Relaxed structures from a DFT study of a Ga dangling bond (backed by three N) near the interface of SiO2 on GaN(1-100)

They can include metastable forms and reference structures, such as a clean host or a free molecule. Learned potentials proposed many of the starting structures, and made any amorphous part.

A periodic cell (Ga80H3N80O70Si35, charge +1), relaxed in HSE06:
268
Lattice="12.7344 0 0 0 10.3688 0 -0.7418 0.9081 25.2844" pbc="T T T"
N 10.885 4.702 0.417
Ga 10.902 2.721 0.576
N 4.592 4.854 0.618
Ga 10.966 7.946 0.642
Ga 1.388 8.045 0.6
N 10.848 9.886 0.641
N 1.459 10.037 0.601
Ga 1.399 2.799 0.679
N 7.715 4.615 0.699
N 1.396 4.751 0.665
Ga 4.588 2.885 0.778
Ga 4.509 8.078 0.811
N 4.615 10.018 0.823
Ga 7.728 2.698 0.899
N 7.685 9.943 0.87
Ga 7.722 8.065 1.046
Ga 12.524 0.241 1.5
Ga 9.346 5.326 1.548
Ga 12.487 5.42 1.475
N 12.502 2.19 1.561
Ga 2.968 5.479 1.59
N 9.343 7.3 1.6
N 12.549 7.374 1.596
Ga 9.364 0.223 1.713
Ga 2.974 0.292 1.691
N 2.985 2.241 1.67
N 9.388 2.154 1.707
Ga 6.164 5.391 1.668
N 2.91 7.421 1.679
N 6.124 7.355 1.702
Ga 6.12 0.284 1.833
N 6.12 2.21 1.812
N 12.504 4.782 3.345
Ga 12.508 2.82 3.411
N 2.971 4.81 3.426
N 9.348 4.773 3.414
Ga 12.537 8.008 3.43
N 12.524 9.971 3.37
Ga 9.365 2.816 3.515
Ga 2.965 2.854 3.498
N 6.151 4.797 3.498
Ga 2.928 8.026 3.509
Ga 9.369 7.973 3.512
N 9.344 9.925 3.505
N 2.963 9.983 3.492
Ga 6.149 2.845 3.602
Ga 6.127 8.003 3.583
N 6.146 9.949 3.595
Ga 1.352 5.423 4.343
Ga 1.35 0.249 4.375
Ga 10.963 0.223 4.382
N 1.355 2.204 4.368
N 4.537 2.201 4.446
N 7.772 2.184 4.439
N 10.955 2.178 4.398
Ga 4.538 5.431 4.41
Ga 7.768 5.412 4.399
Ga 10.95 5.406 4.352
N 1.351 7.376 4.415
N 4.523 7.38 4.432
N 7.76 7.364 4.412
N 10.961 7.36 4.385
Ga 4.531 0.249 4.462
Ga 7.766 0.229 4.456
Ga 1.361 2.83 6.218
Ga 10.938 2.822 6.237
N 1.363 4.786 6.186
N 4.556 4.789 6.237
N 7.761 4.781 6.228
N 10.935 4.78 6.195
Ga 10.957 8.003 6.245
N 1.366 9.969 6.207
N 10.947 9.957 6.213
Ga 4.55 2.835 6.275
Ga 7.764 2.825 6.274
Ga 1.368 8.013 6.257
Ga 4.537 8.013 6.285
Ga 7.757 8.005 6.272
N 4.544 9.963 6.267
N 7.757 9.955 6.267
N 2.948 2.19 7.14
N 12.517 2.186 7.146
Ga 2.947 5.424 7.144
N 6.16 2.19 7.158
N 9.354 2.186 7.175
Ga 6.162 5.419 7.157
Ga 9.357 5.412 7.159
Ga 12.518 5.418 7.15
N -0.202 7.371 7.2
N 2.947 7.378 7.202
N 6.146 7.371 7.162
N 9.364 7.366 7.151
Ga -0.208 10.599 7.158
Ga 2.944 10.604 7.166
Ga 6.148 10.602 7.165
Ga 9.361 10.599 7.159
Ga -0.225 2.827 8.981
Ga 2.959 2.828 8.972
Ga 6.164 2.832 8.996
Ga 9.341 2.826 9.024
N -0.222 4.785 8.985
N 2.953 4.786 8.968
N 6.169 4.786 8.988
N 9.352 4.776 8.992
Ga 6.141 8.007 9.012
Ga 9.37 8.008 8.992
N -0.207 9.957 8.983
N 2.954 9.963 8.987
N 6.144 9.957 8.978
N 9.352 9.964 8.982
Ga -0.181 8.009 9.062
Ga 2.953 8.018 9.066
N 1.367 2.17 9.856
N 4.565 2.178 9.864
N 7.739 2.204 9.948
N 10.933 2.192 9.934
Ga 1.369 5.446 9.91
Ga 4.556 5.431 9.878
Ga 7.768 5.397 9.939
N 7.764 7.35 9.856
N 10.952 7.359 9.947
Ga 1.376 10.573 9.937
Ga 4.549 10.586 9.91
Ga 7.736 10.616 9.874
Ga 10.945 10.601 9.908
Ga 10.929 5.404 9.952
N 4.548 7.382 9.977
N 1.397 7.392 10.076
Ga 1.374 2.863 11.638
Ga 7.772 8.026 11.645
Ga 4.555 2.836 11.671
N 1.361 4.825 11.714
N 4.561 4.793 11.676
N 10.948 9.945 11.718
N 4.532 9.95 11.724
N 7.72 9.97 11.667
Ga 7.712 2.825 11.818
Ga 10.941 2.841 11.777
N 7.787 4.767 11.795
N 10.906 4.788 11.799
Ga 4.575 8.016 11.849
Ga 10.958 7.997 11.775
N 1.383 9.924 11.754
Ga 1.411 8.006 12.021
N 2.948 2.219 12.514
N -0.167 2.139 12.611
N 9.338 2.137 12.635
N 6.25 7.323 12.604
N 9.321 7.415 12.643
Ga 9.325 10.572 12.588
N 6.094 2.13 12.731
Ga -0.214 5.363 12.748
Ga 2.984 5.402 12.655
Ga 6.146 5.367 12.653
Ga -0.204 10.539 12.69
Ga 6.134 10.537 12.665
Ga 2.959 10.608 12.715
Ga 9.343 5.435 12.811
N -0.243 7.317 12.906
N 3.101 7.361 13.101
H 9.37 2.405 13.618
Si 0.038 2.756 14.242
Si 2.891 2.853 14.158
O -0.183 4.335 14.244
O 2.882 4.437 14.152
O 5.985 4.397 14.177
O 6.098 9.524 14.18
O 9.158 9.764 14.18
H 2.88 10.267 14.195
Si 5.751 2.83 14.339
Si 6.375 7.955 14.251
Si 9.216 8.172 14.25
O -0.231 9.608 14.26
Si 12.147 8.073 14.513
O 9.47 5.046 14.588
O 1.506 2.289 14.774
O 4.265 2.34 14.811
O 5.212 7.067 14.935
Si 3.638 7.479 14.885
O 7.83 7.591 14.882
O 10.604 7.75 14.931
O 11.654 1.935 15.064
O 6.641 2.165 15.476
O 3.703 8.914 15.678
O 2.853 6.452 15.846
O 0.159 7.393 15.762
Si 9.361 4.73 16.159
O 7.899 4.158 16.499
Si 11.378 2.326 16.603
O 10.386 3.564 16.601
Si 7.273 2.732 16.843
O 8.26 1.515 17.15
O 0.043 2.761 17.268
O 9.609 5.89 17.256
Si 3.903 9.173 17.282
O 10.792 1.068 17.424
Si 0.097 7.599 17.38
Si 2.788 6.429 17.476
O 0.397 9.175 17.584
O 2.796 10.301 17.635
O 1.249 6.605 17.935
O 3.635 7.721 17.964
O 5.283 9.649 18.011
O 6.344 3.002 18.122
Si 9.373 1.103 18.197
O 3.419 5.115 18.167
O 11.485 7.298 18.197
Si 1.444 10.006 18.472
Si 10.119 6.557 18.625
Si 0.447 2.529 18.811
O 9.042 10.043 18.79
O 0.826 0.989 19.052
O 8.941 7.53 19.143
O 1.656 3.484 19.155
O 9.421 2.244 19.348
O 4.168 2.839 19.392
Si 3.115 4.049 19.353
Si 5.748 2.589 19.551
Si 5.633 9.875 19.602
O 1.846 9.037 19.677
O 11.962 2.953 19.761
Si 8.559 8.926 19.827
O 6.044 1.045 19.86
O 10.432 5.627 19.944
O 6.947 9.014 20.045
Si 10.614 2.407 20.428
O 4.323 9.585 20.533
O 6.367 3.436 20.803
O 3.167 4.707 20.823
Si 2.922 8.807 20.831
O 3.313 7.264 20.928
O 10.918 0.929 20.973
O 8.172 5.329 21.182
O 5.517 5.881 21.202
O 9.428 9.122 21.202
Si 9.772 5.086 21.323
O 10.115 3.512 21.491
Si 3.921 5.928 21.511
Si 6.692 4.823 21.555
O 12.062 8.988 21.777
Si 10.723 9.919 21.777
O 2.067 9.176 22.144
O 10.31 5.766 22.732
Si 0.587 9.295 22.784
O 3.614 5.829 23.113
O 0.303 10.876 23.123
O 6.682 4.783 23.199
O 10.52 10.413 23.302
O 2.618 0.901 23.849
O 8.194 10.947 23.841
O 5.414 11.033 23.883
O 8.27 6.743 24.016
Si 9.879 6.489 24.114
O 5.695 7 24.235
O 0.564 8.437 24.151
Si 9.731 1.009 24.276
Si 1.083 1.294 24.259
Si 6.912 5.947 24.275
O 10.028 2.579 24.359
O 0.777 2.855 24.365
Si 4.088 6.682 24.378
O 10.492 7.924 24.384
Si 6.848 1.146 24.503
Si 4.022 1.296 24.491
O 4.106 2.885 24.536
O 3.469 8.133 24.526
O 6.964 2.709 24.632
H 0.682 5.998 24.985

A periodic cell (Ga80H3N80O70Si35, net moment 1 μB), relaxed in HSE06:
268
Lattice="12.7344 0 0 0 10.3688 0 -0.7418 0.9081 25.2844" pbc="T T T"
N 10.891 4.698 0.42
Ga 10.9 2.722 0.594
N 4.582 4.839 0.63
Ga 1.393 8.045 0.609
N 1.46 10.037 0.608
Ga 1.402 2.795 0.694
N 7.715 4.612 0.704
N 1.397 4.747 0.676
Ga 10.938 7.933 0.664
Ga 7.731 7.979 0.672
N 10.851 9.885 0.652
Ga 4.595 2.879 0.802
Ga 4.546 8.057 0.818
N 4.618 10.011 0.833
Ga 7.73 2.693 0.923
N 7.691 9.97 0.895
Ga 12.518 0.237 1.502
Ga 12.482 5.423 1.476
N 12.507 2.187 1.575
Ga 9.341 5.356 1.554
Ga 2.971 5.48 1.596
N 9.358 7.3 1.637
N 12.555 7.376 1.596
Ga 9.341 0.203 1.72
Ga 2.984 0.283 1.696
N 2.983 2.234 1.685
N 9.397 2.15 1.721
Ga 6.17 5.422 1.665
N 2.915 7.421 1.68
N 6.139 7.361 1.707
Ga 6.146 0.261 1.836
N 6.116 2.203 1.828
Ga 12.508 2.821 3.416
N 2.973 4.809 3.436
N 9.347 4.767 3.424
N 12.504 4.784 3.353
Ga 12.532 8.005 3.43
N 12.526 9.97 3.378
Ga 9.368 2.815 3.518
Ga 2.967 2.853 3.505
N 6.153 4.795 3.501
Ga 2.94 8.022 3.508
Ga 6.154 7.998 3.536
Ga 9.351 7.968 3.473
N 9.349 9.926 3.524
N 2.965 9.981 3.502
Ga 6.151 2.846 3.605
N 6.147 9.948 3.611
Ga 1.352 5.427 4.341
Ga 10.945 5.416 4.348
Ga 1.351 0.248 4.373
Ga 10.961 0.22 4.381
N 1.356 2.205 4.379
N 7.774 2.183 4.449
N 10.959 2.177 4.409
Ga 4.547 5.44 4.405
Ga 7.769 5.417 4.395
N 1.355 7.378 4.418
N 4.535 7.386 4.435
N 7.763 7.363 4.425
N 10.959 7.366 4.395
Ga 4.538 0.245 4.46
Ga 7.769 0.224 4.454
N 4.538 2.2 4.457
Ga 1.362 2.833 6.218
Ga 10.939 2.826 6.235
N 1.364 4.79 6.193
N 4.558 4.793 6.242
N 7.761 4.783 6.236
N 10.937 4.783 6.201
Ga 10.956 8.005 6.237
N 1.367 9.972 6.214
N 10.95 9.96 6.223
Ga 4.552 2.839 6.273
Ga 7.766 2.828 6.271
Ga 1.37 8.015 6.253
Ga 4.543 8.015 6.273
Ga 7.758 8.006 6.262
N 4.544 9.967 6.276
N 7.758 9.958 6.277
N 2.949 2.194 7.146
Ga 2.95 5.43 7.139
Ga 12.517 5.424 7.147
N 6.162 2.194 7.165
N 9.356 2.19 7.182
N 12.518 2.19 7.154
Ga 6.164 5.425 7.153
Ga 9.357 5.418 7.155
N -0.199 7.376 7.205
N 2.95 7.383 7.206
N 6.147 7.375 7.17
N 9.366 7.37 7.159
Ga -0.208 10.603 7.157
Ga 2.946 10.608 7.163
Ga 6.15 10.604 7.162
Ga 9.363 10.602 7.157
Ga -0.224 2.833 8.979
Ga 2.96 2.834 8.969
Ga 6.165 2.838 8.992
Ga 9.343 2.831 9.02
N -0.221 4.791 8.99
N 2.954 4.793 8.972
N 6.17 4.791 8.993
N 9.353 4.782 8.997
Ga 6.143 8.013 9.007
Ga 9.371 8.013 8.988
N -0.206 9.963 8.989
N 2.955 9.968 8.992
N 6.144 9.963 8.984
N 9.353 9.969 8.989
Ga -0.181 8.014 9.057
Ga 2.955 8.023 9.06
N 1.368 2.176 9.86
N 4.566 2.184 9.867
N 10.934 2.198 9.938
Ga 4.557 5.438 9.875
Ga 7.769 5.403 9.935
Ga 10.93 5.41 9.949
Ga 1.37 5.452 9.907
N 7.765 7.356 9.86
Ga 1.378 10.579 9.934
Ga 4.55 10.591 9.907
Ga 7.737 10.621 9.872
Ga 10.946 10.606 9.907
N 7.74 2.209 9.951
N 4.549 7.388 9.98
N 10.953 7.365 9.951
N 1.399 7.397 10.08
Ga 1.375 2.869 11.636
Ga 7.773 8.033 11.643
Ga 4.555 2.843 11.667
N 1.361 4.832 11.716
N 4.562 4.8 11.677
N 4.532 9.957 11.727
N 7.721 9.977 11.67
N 10.948 9.952 11.722
Ga 7.714 2.831 11.813
Ga 10.941 2.847 11.775
N 7.788 4.774 11.797
N 10.906 4.795 11.802
Ga 4.576 8.022 11.845
Ga 10.958 8.004 11.772
N 1.384 9.931 11.757
Ga 1.411 8.011 12.014
N 2.949 2.226 12.514
N -0.165 2.146 12.611
N 9.339 2.144 12.637
Ga 6.147 5.374 12.65
N 6.251 7.33 12.606
N 9.321 7.421 12.645
Ga 9.325 10.58 12.587
N 6.093 2.137 12.727
Ga -0.214 5.368 12.747
Ga 2.984 5.409 12.652
Ga -0.203 10.545 12.689
Ga 6.134 10.543 12.663
Ga 2.959 10.615 12.714
Ga 9.343 5.441 12.81
N -0.242 7.322 12.906
N 3.103 7.367 13.102
H 9.368 2.414 13.62
Si 0.038 2.762 14.241
Si 2.892 2.859 14.156
O -0.184 4.34 14.246
O 2.882 4.443 14.151
O 5.985 4.404 14.177
Si 9.217 8.18 14.25
O 6.098 9.532 14.182
O 9.16 9.772 14.182
H 2.878 10.284 14.197
Si 5.752 2.836 14.332
Si 6.375 7.963 14.25
O -0.229 9.614 14.262
Si 12.148 8.078 14.51
O 9.467 5.05 14.59
O 1.507 2.298 14.776
O 4.267 2.349 14.812
O 5.214 7.074 14.939
Si 3.639 7.48 14.882
O 7.831 7.601 14.884
O 10.605 7.758 14.933
O 11.653 1.937 15.058
O 6.649 2.165 15.461
O 3.697 8.913 15.678
O 2.853 6.45 15.84
O 0.159 7.391 15.758
Si 9.359 4.729 16.16
O 7.897 4.155 16.5
Si 11.369 2.316 16.598
O 10.383 3.559 16.596
Si 7.266 2.729 16.837
O 8.247 1.511 17.154
O 0.033 2.741 17.27
O 9.606 5.886 17.257
Si 3.9 9.165 17.283
O 10.776 1.056 17.408
Si 0.097 7.591 17.376
Si 2.787 6.42 17.47
O 0.4 9.165 17.584
O 2.795 10.293 17.64
O 1.248 6.593 17.927
O 3.634 7.711 17.959
O 5.283 9.637 18.006
O 6.319 2.998 18.1
Si 9.365 1.101 18.199
O 3.417 5.103 18.153
O 11.485 7.291 18.19
Si 1.444 9.992 18.48
Si 10.117 6.555 18.629
Si 0.441 2.513 18.813
O 9.034 10.046 18.799
O 0.82 0.973 19.056
O 1.658 3.465 19.128
O 8.943 7.536 19.138
O 9.427 2.252 19.335
Si 3.109 4.045 19.348
O 4.168 2.841 19.404
Si 5.749 2.586 19.543
Si 5.632 9.87 19.599
O 1.85 9.016 19.675
O 6.047 1.04 19.837
O 11.964 2.944 19.767
Si 8.558 8.925 19.837
O 10.431 5.626 19.943
O 6.944 9.007 20.043
Si 10.609 2.407 20.433
O 4.316 9.591 20.524
O 6.392 3.426 20.778
O 3.127 4.716 20.808
Si 2.924 8.802 20.84
O 3.333 7.266 20.935
O 10.901 0.926 20.969
O 8.169 5.334 21.168
O 5.491 5.837 21.219
O 9.427 9.118 21.206
Si 9.768 5.093 21.33
O 10.107 3.515 21.486
Si 3.896 5.911 21.53
Si 6.696 4.805 21.56
O 12.062 8.999 21.779
Si 10.717 9.922 21.794
O 2.061 9.18 22.141
O 10.332 5.77 22.723
Si 0.584 9.305 22.793
O 3.531 5.805 23.113
O 0.309 10.886 23.125
O 6.703 4.731 23.188
O 10.521 10.421 23.311
O 8.203 11.004 23.839
O 2.623 0.897 23.857
O 5.42 11.061 23.892
O 8.274 6.67 23.976
Si 9.88 6.476 24.118
O 5.651 6.893 24.162
O 0.561 8.444 24.154
Si 9.735 1.02 24.294
Si 1.092 1.294 24.272
Si 6.908 5.904 24.272
O 10.066 2.585 24.37
O 0.785 2.855 24.375
Si 4.056 6.642 24.379
O 10.471 7.92 24.389
Si 6.854 1.159 24.543
Si 4.027 1.298 24.509
O 4.082 2.89 24.55
O 3.466 8.106 24.534
O 6.957 2.731 24.645
H 0.685 5.99 24.995

A periodic cell (Ga80H3N80O70Si35, charge -1), relaxed in HSE06:
268
Lattice="12.7344 0 0 0 10.3688 0 -0.7418 0.9081 25.2844" pbc="T T T"
Ga 7.752 7.918 0.32
N 10.906 4.687 0.417
Ga 10.905 2.722 0.606
N 4.571 4.827 0.635
Ga 1.398 8.046 0.613
N 1.462 10.039 0.609
Ga 1.405 2.793 0.705
N 7.715 4.607 0.706
N 1.398 4.744 0.686
Ga 10.922 7.919 0.671
N 10.853 9.883 0.655
Ga 4.596 2.879 0.82
Ga 4.571 8.043 0.817
N 4.618 10.01 0.832
Ga 7.732 2.686 0.946
N 7.694 10.033 0.901
Ga 12.513 0.232 1.501
Ga 12.478 5.429 1.473
N 12.514 2.182 1.588
Ga 9.342 5.371 1.558
Ga 2.975 5.485 1.599
N 12.569 7.378 1.591
Ga 9.325 0.189 1.72
Ga 2.992 0.276 1.697
N 2.981 2.228 1.699
N 9.411 2.151 1.732
Ga 6.174 5.444 1.662
N 6.11 7.348 1.722
N 9.422 7.271 1.676
N 2.913 7.423 1.677
Ga 6.16 0.249 1.833
N 6.107 2.204 1.843
Ga 12.508 2.821 3.42
N 2.974 4.809 3.444
N 9.346 4.755 3.439
N 12.504 4.784 3.359
Ga 12.529 7.998 3.425
N 12.529 9.966 3.384
Ga 9.371 2.81 3.522
Ga 2.969 2.853 3.51
N 6.155 4.789 3.51
Ga 2.949 8.018 3.503
Ga 6.162 7.988 3.506
Ga 9.352 7.956 3.451
N 9.353 9.92 3.535
N 2.965 9.978 3.508
Ga 6.151 2.845 3.609
N 6.146 9.943 3.619
Ga 1.352 5.429 4.338
Ga 10.94 5.422 4.344
Ga 1.352 0.245 4.37
Ga 7.77 0.215 4.447
Ga 10.959 0.213 4.378
N 1.357 2.203 4.389
N 10.964 2.172 4.42
Ga 4.554 5.446 4.4
Ga 7.77 5.418 4.391
N 1.358 7.378 4.421
N 7.765 7.36 4.432
N 10.968 7.367 4.416
Ga 4.544 0.24 4.457
N 4.536 2.197 4.468
N 7.775 2.176 4.458
N 4.534 7.387 4.45
Ga 1.363 2.835 6.218
Ga 10.941 2.827 6.235
N 1.364 4.791 6.2
N 4.559 4.794 6.249
N 7.762 4.782 6.245
N 10.939 4.783 6.209
Ga 1.371 8.015 6.249
Ga 10.959 8.006 6.238
N 1.368 9.973 6.221
N 10.952 9.962 6.234
Ga 4.553 2.841 6.273
Ga 7.767 2.828 6.268
Ga 4.545 8.016 6.271
Ga 7.759 8.005 6.253
N 4.545 9.968 6.285
N 7.759 9.958 6.285
Ga 2.952 5.433 7.136
Ga 6.165 5.427 7.15
Ga 12.518 5.427 7.145
N 2.949 2.196 7.154
N 6.163 2.195 7.171
N 9.357 2.191 7.189
N 12.52 2.192 7.163
Ga 9.358 5.42 7.151
N -0.195 7.378 7.217
N 2.95 7.385 7.215
N 6.149 7.377 7.178
N 9.367 7.372 7.167
Ga -0.206 10.604 7.156
Ga 2.947 10.609 7.161
Ga 6.152 10.605 7.159
Ga 9.363 10.602 7.154
Ga -0.223 2.837 8.979
Ga 2.96 2.838 8.967
Ga 6.166 2.841 8.99
Ga 9.344 2.834 9.018
N -0.22 4.794 8.997
N 2.954 4.796 8.977
N 6.17 4.794 8.999
N 9.355 4.785 9.004
Ga 6.144 8.016 9.004
Ga 9.371 8.016 8.985
N -0.204 9.966 8.997
N 2.955 9.972 8.997
N 6.146 9.967 8.99
N 9.354 9.973 8.995
Ga -0.179 8.017 9.057
Ga 2.955 8.026 9.058
N 1.369 2.18 9.866
N 4.566 2.188 9.87
N 10.935 2.202 9.944
Ga 4.558 5.442 9.873
Ga 7.769 5.407 9.933
Ga 10.93 5.414 9.949
Ga 1.37 5.456 9.907
N 7.765 7.361 9.866
Ga 1.379 10.583 9.934
Ga 4.551 10.595 9.904
Ga 7.738 10.625 9.871
Ga 10.946 10.61 9.906
N 7.741 2.213 9.955
N 4.55 7.392 9.985
N 10.954 7.369 9.957
N 1.401 7.401 10.088
Ga 1.377 2.874 11.637
Ga 7.773 8.038 11.644
Ga 4.553 2.849 11.663
N 1.361 4.836 11.721
N 4.561 4.806 11.68
N 4.532 9.962 11.729
N 7.722 9.982 11.674
N 10.949 9.957 11.726
Ga 7.715 2.836 11.809
Ga 10.941 2.851 11.775
N 7.788 4.779 11.8
N 10.906 4.799 11.807
Ga 4.576 8.027 11.842
Ga 10.957 8.008 11.771
N 1.385 9.935 11.762
Ga 1.41 8.015 12.01
N 2.95 2.231 12.519
N 9.338 2.15 12.64
N -0.163 2.15 12.615
Ga 6.147 5.379 12.648
N 6.251 7.336 12.611
Ga 9.325 10.585 12.588
N 6.092 2.143 12.723
Ga -0.214 5.371 12.748
Ga 2.985 5.413 12.653
N 9.321 7.426 12.65
Ga -0.202 10.549 12.69
Ga 6.134 10.548 12.661
Ga 2.962 10.618 12.714
Ga 9.342 5.444 12.809
N -0.243 7.326 12.908
N 3.104 7.371 13.105
H 9.366 2.42 13.623
Si 0.04 2.765 14.242
Si 2.895 2.864 14.158
O 2.885 4.448 14.153
O 5.985 4.41 14.178
O 6.098 9.539 14.184
O 9.162 9.778 14.185
H 2.888 10.289 14.198
Si 5.755 2.841 14.324
O -0.185 4.344 14.251
Si 6.375 7.97 14.252
Si 9.218 8.186 14.252
O -0.228 9.617 14.266
Si 12.148 8.081 14.509
O 9.456 5.051 14.592
O 1.51 2.305 14.781
O 4.272 2.356 14.816
O 5.214 7.084 14.945
Si 3.637 7.485 14.879
O 7.83 7.61 14.889
O 10.604 7.763 14.937
O 11.655 1.934 15.054
O 6.666 2.165 15.438
O 3.69 8.916 15.679
O 2.851 6.453 15.834
O 0.159 7.39 15.755
Si 9.354 4.725 16.161
O 7.894 4.151 16.509
Si 11.36 2.305 16.594
O 10.376 3.55 16.587
Si 7.256 2.724 16.828
O 8.23 1.504 17.161
O 0.018 2.724 17.275
O 9.608 5.882 17.255
Si 3.899 9.162 17.285
O 10.758 1.04 17.39
Si 0.097 7.588 17.373
Si 2.787 6.415 17.464
O 0.403 9.161 17.582
O 2.794 10.29 17.646
O 1.246 6.587 17.921
O 3.633 7.704 17.954
O 5.284 9.629 18.001
O 6.276 2.986 18.063
O 3.414 5.093 18.138
Si 9.357 1.097 18.198
O 11.482 7.289 18.182
Si 1.445 9.982 18.486
Si 10.116 6.553 18.629
Si 0.435 2.501 18.817
O 9.027 10.047 18.805
O 0.815 0.96 19.061
O 1.658 3.451 19.103
O 8.943 7.538 19.128
O 9.434 2.259 19.319
Si 3.1 4.047 19.344
O 4.163 2.848 19.422
Si 5.746 2.587 19.528
Si 5.631 9.869 19.596
O 1.854 8.999 19.671
O 6.049 1.04 19.814
O 11.966 2.935 19.779
Si 8.556 8.921 19.843
O 10.433 5.623 19.935
O 6.94 9.003 20.039
Si 10.601 2.405 20.437
O 4.31 9.603 20.512
O 6.424 3.427 20.734
O 3.083 4.735 20.79
Si 2.926 8.803 20.847
O 3.353 7.275 20.941
O 10.879 0.922 20.968
O 8.169 5.348 21.149
O 5.466 5.799 21.21
O 9.427 9.108 21.206
Si 9.767 5.1 21.331
O 10.092 3.517 21.477
Si 6.7 4.798 21.549
Si 3.876 5.902 21.54
O 12.062 9.011 21.776
Si 10.709 9.921 21.807
O 2.056 9.193 22.134
O 10.368 5.773 22.704
Si 0.581 9.318 22.798
O 3.464 5.791 23.107
O 0.309 10.9 23.123
O 6.711 4.691 23.16
O 10.515 10.42 23.318
O 8.211 11.086 23.821
O 2.625 0.899 23.855
O 8.29 6.57 23.927
O 5.425 11.111 23.884
Si 9.89 6.453 24.116
O 5.616 6.788 24.098
O 0.561 8.453 24.15
Si 9.741 1.034 24.304
Si 1.097 1.299 24.279
Si 6.906 5.859 24.266
O 10.118 2.59 24.377
O 0.789 2.86 24.382
Si 4.032 6.608 24.377
O 10.46 7.906 24.385
Si 4.028 1.309 24.516
O 3.469 8.083 24.532
Si 6.859 1.198 24.562
O 6.948 2.777 24.643
O 4.051 2.902 24.558
H 0.688 5.981 25.004
